Relaxed crystal structures

LaMnAsO (P4/nmm), relaxed in r2SCANh:
{"group": "P4/nmm", "origin": 2, "cell": {"a": 4.134, "c": 9.109}, "sites": [["La", "2c", 0.25, 0.25, 0.3694], ["Mn", "2a", 0.75, 0.25, 0], ["As", "2c", 0.25, 0.25, 0.8322], ["O", "2b", 0.75, 0.25, 0.5]]}
